Relaxed crystal structures

LiPtTe2 (P-3m1), relaxed in r2SCAN+rVV10:
{"group": "P-3m1", "cell": {"a": 4.148, "c": 5.921}, "sites": [["Pt", "1a", 0, 0, 0], ["Li", "1b", 0, 0, 0.5], ["Te", "2d", "1/3", "2/3", 0.2312]]}

Li3MgPt4Te4 (P-43m), relaxed in r2SCAN+rVV10:
{"group": "P-43m", "cell": {"a": 6.196}, "sites": [["Mg", "1a", 0, 0, 0], ["Li", "3c", 0, 0.5, 0.5], ["Te", "1b", 0.5, 0.5, 0.5], ["Te", "3d", 0.5, 0, 0], ["Pt", "4e", 0.2478, 0.2478, 0.2478]]}

LaMnTe4 (P4/nmm), relaxed in r2SCAN+rVV10:
{"group": "P4/nmm", "origin": 2, "cell": {"a": 4.397, "c": 20.129}, "sites": [["Mn", "2a", 0.75, 0.25, 0], ["Te", "2c", 0.25, 0.25, 0.9198], ["Te", "4f", 0.75, 0.25, 0.2623], ["La", "2c", 0.25, 0.25, 0.3931], ["Te", "2c", 0.25, 0.25, 0.5604]]}

LaMn2ThTe8 (P4mm), relaxed in r2SCAN+rVV10:
{"group": "P4mm", "cell": {"a": 4.439, "c": 19.695}, "sites": [["Mn", "2c", 0.5, 0, 0], ["Te", "1b", 0.5, 0.5, 0.0809], ["Te", "2c", 0.5, 0, 0.2657], ["La", "1a", 0, 0, 0.3938], ["Te", "1b", 0.5, 0.5, 0.4469], ["Te", "1a", 0, 0, 0.5649], ["Th", "1b", 0.5, 0.5, 0.6142], ["Te", "2c", 0.5, 0, 0.7349], ["Te", "1a", 0, 0, 0.9189]]}

PbYMn2Te8 (P4mm), relaxed in r2SCAN+rVV10:
{"group": "P4mm", "cell": {"a": 4.322, "c": 20.263}, "sites": [["Mn", "2c", 0.5, 0, 0], ["Te", "1b", 0.5, 0.5, 0.0814], ["Te", "2c", 0.5, 0, 0.262], ["Y", "1a", 0, 0, 0.3872], ["Te", "1b", 0.5, 0.5, 0.4289], ["Te", "1a", 0, 0, 0.5434], ["Pb", "1b", 0.5, 0.5, 0.5866], ["Te", "2c", 0.5, 0, 0.7384], ["Te", "1a", 0, 0, 0.9188]]}

Lu7Mn9Te32 (P4mm), relaxed in r2SCAN+rVV10:
{"group": "P4mm", "cell": {"a": 8.555, "c": 19.639}, "sites": [["Mn", "4e", 0.2499, 0, 0], ["Mn", "4f", 0.2499, 0.5, 0.0002], ["Te", "4d", 0.2497, 0.2497, 0.0849], ["Te", "4e", 0.2509, 0, 0.2728], ["Te", "4f", 0.2491, 0.5, 0.2693], ["Mn", "1a", 0, 0, 0.419], ["Lu", "1b", 0.5, 0.5, 0.3979], ["Lu", "2c", 0.5, 0, 0.3973], ["Te", "4d", 0.2497, 0.2497, 0.4436], ["Te", "1a", 0, 0, 0.5606], ["Te", "1b", 0.5, 0.5, 0.5562], ["Te", "2c", 0.5, 0, 0.5563], ["Lu", "4d", 0.251, 0.251, 0.6016], ["Te", "4e", 0.2508, 0, 0.7288], ["Te", "4f", 0.2494, 0.5, 0.7286], ["Te", "1a", 0, 0, 0.9151], ["Te", "1b", 0.5, 0.5, 0.9153], ["Te", "2c", 0.5, 0, 0.9152]]}

PbYMn2Te8 (Pmma), relaxed in r2SCAN+rVV10:
{"group": "Pmma", "cell": {"a": 6.186, "b": 6.143, "c": 20.029}, "sites": [["Mn", "4g", 0, 0.25, 0], ["Te", "2e", 0.25, 0, 0.9186], ["Te", "2f", 0.25, 0.5, 0.0815], ["Te", "8l", 0.0112, 0.2368, 0.2636], ["Y", "2e", 0.25, 0, 0.395], ["Pb", "2f", 0.25, 0.5, 0.5883], ["Te", "2e", 0.25, 0, 0.5563], ["Te", "2f", 0.25, 0.5, 0.4348]]}

PbY2Mn3Te14 (P4mm), relaxed in r2SCAN+rVV10:
{"group": "P4mm", "cell": {"a": 4.287, "c": 34.051}, "sites": [["Mn", "2c", 0.5, 0, 0], ["Te", "1a", 0, 0, 0.0488], ["Te", "2c", 0.5, 0, 0.1562], ["Pb", "1b", 0.5, 0.5, 0.2465], ["Te", "1a", 0, 0, 0.2734], ["Te", "1b", 0.5, 0.5, 0.3413], ["Y", "1a", 0, 0, 0.3667], ["Te", "2c", 0.5, 0, 0.4414], ["Te", "2c", 0.5, 0, 0.5642], ["Y", "1b", 0.5, 0.5, 0.6382], ["Te", "1a", 0, 0, 0.663], ["Te", "1b", 0.5, 0.5, 0.7357], ["Mn", "1a", 0, 0, 0.7434], ["Te", "2c", 0.5, 0, 0.8428], ["Te", "1b", 0.5, 0.5, 0.9512]]}

BaMn2Te5 (P4/nmm), relaxed in r2SCAN+rVV10:
{"group": "P4/nmm", "origin": 2, "cell": {"a": 4.532, "c": 26.768}, "sites": [["Te", "2c", 0.25, 0.25, 0.0502], ["Mn", "4f", 0.75, 0.25, 0.1081], ["Te", "2c", 0.25, 0.25, 0.8339], ["Te", "4f", 0.75, 0.25, 0.2999], ["Ba", "2c", 0.25, 0.25, 0.3975], ["Te", "2b", 0.75, 0.25, 0.5]]}

PbY3Mn4Te20 (Pmm2), relaxed in r2SCAN+rVV10:
{"group": "Pmm2", "cell": {"a": 4.281, "b": 4.301, "c": 48.053}, "sites": [["Pb", "1a", 0, 0, 0], ["Y", "1a", 0, 0, 0.3497], ["Y", "1d", 0.5, 0.5, 0.0847], ["Y", "1d", 0.5, 0.5, 0.4357], ["Mn", "1b", 0, 0.5, 0.5989], ["Mn", "1b", 0, 0.5, 0.8229], ["Mn", "1c", 0.5, 0, 0.5991], ["Mn", "1c", 0.5, 0, 0.8232], ["Te", "1a", 0, 0, 0.0662], ["Te", "1a", 0, 0, 0.2206], ["Te", "1a", 0, 0, 0.4164], ["Te", "1a", 0, 0, 0.5644], ["Te", "1a", 0, 0, 0.7885], ["Te", "1b", 0, 0.5, 0.1369], ["Te", "1b", 0, 0.5, 0.2973], ["Te", "1b", 0, 0.5, 0.4881], ["Te", "1b", 0, 0.5, 0.7152], ["Te", "1b", 0, 0.5, 0.9303], ["Te", "1c", 0.5, 0, 0.1373], ["Te", "1c", 0.5, 0, 0.2974], ["Te", "1c", 0.5, 0, 0.4881], ["Te", "1c", 0.5, 0, 0.7069], ["Te", "1c", 0.5, 0, 0.9382], ["Te", "1d", 0.5, 0.5, 0.0182], ["Te", "1d", 0.5, 0.5, 0.2138], ["Te", "1d", 0.5, 0.5, 0.369], ["Te", "1d", 0.5, 0.5, 0.6335], ["Te", "1d", 0.5, 0.5, 0.8576]]}

PbLuMn2Te8 (P4mm), relaxed in r2SCAN+rVV10:
{"group": "P4mm", "cell": {"a": 4.308, "c": 20.191}, "sites": [["Mn", "2c", 0.5, 0, 0], ["Te", "1b", 0.5, 0.5, 0.082], ["Te", "2c", 0.5, 0, 0.2633], ["Lu", "1a", 0, 0, 0.387], ["Te", "1b", 0.5, 0.5, 0.427], ["Te", "1a", 0, 0, 0.5399], ["Pb", "1b", 0.5, 0.5, 0.5846], ["Te", "2c", 0.5, 0, 0.7369], ["Te", "1a", 0, 0, 0.9182]]}

PbLuMn2Te8 (P4mm), relaxed in PBEsol:
{"group": "P4mm", "cell": {"a": 4.252, "c": 19.812}, "sites": [["Mn", "2c", 0.5, 0, 0], ["Te", "1b", 0.5, 0.5, 0.0803], ["Te", "2c", 0.5, 0, 0.2629], ["Lu", "1a", 0, 0, 0.3858], ["Te", "1b", 0.5, 0.5, 0.4279], ["Te", "1a", 0, 0, 0.5405], ["Pb", "1b", 0.5, 0.5, 0.5915], ["Te", "2c", 0.5, 0, 0.7398], ["Te", "1a", 0, 0, 0.9197]]}

PbLuMn2Te8 (P3m1), relaxed in r2SCAN+rVV10:
{"group": "P3m1", "cell": {"a": 4.193, "c": 24.19}, "sites": [["Te", "1a", 0, 0, 0], ["Mn", "1b", "1/3", "2/3", 0.0519], ["Te", "1c", "2/3", "1/3", 0.1386], ["Lu", "1a", 0, 0, 0.2122], ["Te", "1b", "1/3", "2/3", 0.2855], ["Pb", "1c", "2/3", "1/3", 0.3869], ["Te", "1a", 0, 0, 0.466], ["Mn", "1b", "1/3", "2/3", 0.5454], ["Te", "1c", "2/3", "1/3", 0.5984], ["Te", "1a", 0, 0, 0.7222], ["Te", "1b", "1/3", "2/3", 0.7982], ["Te", "1c", "2/3", "1/3", 0.8742]]}

PbLuMn2Te8 (Amm2), relaxed in r2SCAN+rVV10:
{"group": "Amm2", "cell": {"a": 4.307, "b": 4.335, "c": 40.404}, "sites": [["Pb", "2a", 0, 0, 0], ["Lu", "2b", 0.5, 0, 0.4026], ["Mn", "2a", 0, 0, 0.2108], ["Mn", "2b", 0.5, 0, 0.7103], ["Te", "2a", 0, 0, 0.081], ["Te", "2a", 0, 0, 0.3416], ["Te", "2a", 0, 0, 0.7514], ["Te", "2a", 0, 0, 0.9232], ["Te", "2b", 0.5, 0, 0.1698], ["Te", "2b", 0.5, 0, 0.4816], ["Te", "2b", 0.5, 0, 0.5786], ["Te", "2b", 0.5, 0, 0.8416]]}

PbLuMn2Te8 (Amm2), relaxed in r2SCAN+rVV10:
{"group": "Amm2", "cell": {"a": 4.305, "b": 4.324, "c": 41.423}, "sites": [["Mn", "2a", 0, 0, 0], ["Mn", "2b", 0.5, 0, 0.5003], ["Te", "2b", 0.5, 0, 0.0398], ["Te", "2a", 0, 0, 0.1248], ["Te", "2b", 0.5, 0, 0.632], ["Te", "2b", 0.5, 0, 0.2213], ["Te", "2a", 0, 0, 0.7209], ["Lu", "2b", 0.5, 0, 0.7801], ["Te", "2a", 0, 0, 0.3003], ["Te", "2b", 0.5, 0, 0.8561], ["Pb", "2a", 0, 0, 0.3735], ["Te", "2a", 0, 0, 0.4601]]}
